Relaxed structures: P-6m2 InSe(0001) on I4/mmm Ba2ZnN2(101)

4 cells of InSe(0001) on 2 of Ba2ZnN2(101), with [1-210] along [010]; the film is strained by +3.0% and −2.8% in the plane and +0.1% along its normal. The learned potential PET-MAD placed the film on the substrate, for up to three pairs of terminations. DFT then relaxed up to 6 Å on each side of the interface, with the rest of the substrate held and the rest of the film rigid, and the same atoms of each slab alone.

The interface (24 Ba, 32 In, 24 N, 32 Se and 12 Zn atoms), relaxed in r2SCAN+rVV10:
124
Lattice="4.1458 0 0 0 13.5633 0 0 0 69.12" pbc="T T F"
Ba 0.001 2.487 6.614
Ba 2.074 9.268 6.614
N 0.001 4.718 7.775
Zn 0 6.517 7.796
N 2.074 11.499 7.775
Zn 2.073 13.299 7.796
N 2.072 1.563 8.079
N 4.145 8.344 8.079
Ba 2.073 3.998 9.301
Ba 0 10.78 9.301
Ba 4.145 0.941 10.448
Ba 2.072 7.723 10.448
N 4.141 3.298 11.379
N 2.068 10.08 11.379
Zn 0 5.069 11.823
Zn 2.073 11.851 11.823
N 2.073 0.024 12.381
N 0 6.806 12.381
Ba 2.073 2.525 13.184
Ba 0 9.307 13.184
Ba 2.073 6.345 14.41
Ba 0 13.127 14.41
N 0 2.065 15.213
N 2.073 8.846 15.213
Zn 0 3.802 15.771
Zn 2.073 10.583 15.771
N 0 5.539 16.328
N 2.073 12.32 16.328
Ba 2.073 1.258 17.131
Ba 0 8.04 17.131
Ba 2.073 5.078 18.358
Ba 0 11.86 18.358
N 0 0.797 19.161
N 2.073 7.579 19.161
Zn 0 2.534 19.718
Zn 2.073 9.316 19.718
N 0 4.271 20.276
N 2.073 11.053 20.276
Ba 0 6.773 21.079
Ba 2.073 13.554 21.079
Ba 2.073 3.811 22.305
Ba 0 10.592 22.305
N 2.073 6.312 23.108
N 0 13.094 23.108
Zn 0 1.267 23.666
Zn 2.073 8.049 23.666
N 0 3.034 24.096
N 2.073 9.813 24.092
Ba 0.002 5.432 25.086
Ba 2.075 12.213 25.07
Ba 2.073 2.383 26.194
Ba 0.001 9.152 26.204
N 0.001 11.582 27.312
N 2.071 4.806 27.362
Zn 0.001 13.396 27.65
N 0 1.624 27.671
Zn 2.073 6.625 27.699
N 2.074 8.425 27.698
Ba 0 3.872 28.906
Ba 2.073 10.745 28.877
Se 2.056 2.302 31.7
Se 4.13 12.387 31.705
Se 4.128 5.668 31.848
Se 2.056 9.034 31.851
In 4.129 1.167 32.995
In 2.056 4.547 33.105
In 4.129 7.974 33.124
In 2.057 11.381 33.088
In 4.129 1.211 35.836
In 2.056 4.584 35.884
In 4.129 7.988 35.895
In 2.056 11.382 35.878
Se 2.056 2.281 37.122
Se 4.129 5.672 37.122
Se 2.056 9.063 37.122
Se 4.129 12.454 37.122
Se 4.129 1.169 40.255
Se 2.057 4.559 40.255
Se 4.129 7.95 40.255
Se 2.057 11.341 40.255
In 2.056 0.085 41.519
In 4.129 3.475 41.519
In 2.056 6.866 41.519
In 4.129 10.257 41.519
In 2.058 0.09 44.307
In 4.131 3.481 44.307
In 2.058 6.872 44.307
In 4.131 10.263 44.307
Se 4.13 1.173 45.571
Se 2.058 4.564 45.571
Se 4.13 7.954 45.571
Se 2.058 11.345 45.571
Se 2.055 2.277 48.705
Se 4.128 5.667 48.705
Se 2.055 9.058 48.705
Se 4.128 12.449 48.705
In 4.128 1.195 49.969
In 2.055 4.586 49.969
In 4.128 7.977 49.969
In 2.055 11.368 49.969
In 4.13 1.201 52.757
In 2.057 4.592 52.757
In 4.13 7.983 52.757
In 2.057 11.374 52.757
Se 2.056 2.281 54.022
Se 4.129 5.672 54.022
Se 2.056 9.063 54.022
Se 4.129 12.454 54.022
Se 4.129 1.169 57.156
Se 2.057 4.559 57.156
Se 4.129 7.95 57.156
Se 2.057 11.341 57.156
In 2.056 0.085 58.419
In 4.129 3.475 58.419
In 2.056 6.866 58.419
In 4.129 10.257 58.419
In 2.068 0.089 61.214
In 4.141 3.48 61.214
In 2.068 6.871 61.214
In 4.141 10.262 61.214
Se 4.14 1.171 62.479
Se 2.067 4.562 62.479
Se 4.14 7.952 62.479
Se 2.067 11.343 62.479

The strained slab of P-6m2 InSe(0001) alone (32 In and 32 Se atoms), relaxed in r2SCAN+rVV10:
64
Lattice="4.1458 0 0 0 13.5633 0 0 0 44.8" pbc="T T F"
Se 2.061 2.266 7.062
Se 4.134 5.659 7.061
Se 2.06 9.05 7.061
Se 4.132 12.441 7.059
In 4.133 1.187 8.326
In 2.061 4.575 8.327
In 4.133 7.968 8.325
In 2.059 11.361 8.326
In 4.129 1.185 11.121
In 2.056 4.578 11.122
In 4.13 7.967 11.12
In 2.056 11.359 11.121
Se 2.056 2.266 12.385
Se 4.129 5.657 12.385
Se 2.056 9.048 12.385
Se 4.129 12.438 12.385
Se 4.129 1.153 15.518
Se 2.057 4.544 15.518
Se 4.129 7.935 15.518
Se 2.057 11.325 15.518
In 2.056 0.069 16.781
In 4.129 3.46 16.781
In 2.056 6.851 16.781
In 4.129 10.242 16.781
In 2.058 0.075 19.57
In 4.131 3.466 19.57
In 2.058 6.857 19.57
In 4.131 10.247 19.57
Se 4.13 1.157 20.833
Se 2.058 4.548 20.833
Se 4.13 7.939 20.833
Se 2.058 11.33 20.833
Se 2.055 2.261 23.968
Se 4.128 5.652 23.968
Se 2.055 9.043 23.968
Se 4.128 12.434 23.968
In 4.128 1.18 25.232
In 2.055 4.571 25.232
In 4.128 7.961 25.232
In 2.055 11.352 25.232
In 4.13 1.186 28.02
In 2.057 4.577 28.02
In 4.13 7.967 28.02
In 2.057 11.358 28.02
Se 2.056 2.266 29.285
Se 4.129 5.657 29.285
Se 2.056 9.048 29.285
Se 4.129 12.438 29.285
Se 4.129 1.153 32.418
Se 2.057 4.544 32.418
Se 4.129 7.935 32.418
Se 2.057 11.325 32.418
In 2.056 0.069 33.682
In 4.129 3.46 33.682
In 2.056 6.851 33.682
In 4.129 10.242 33.682
In 2.068 0.074 36.477
In 4.141 3.465 36.477
In 2.068 6.856 36.477
In 4.141 10.246 36.477
Se 4.14 1.155 37.741
Se 2.067 4.546 37.741
Se 4.14 7.937 37.741
Se 2.067 11.328 37.741
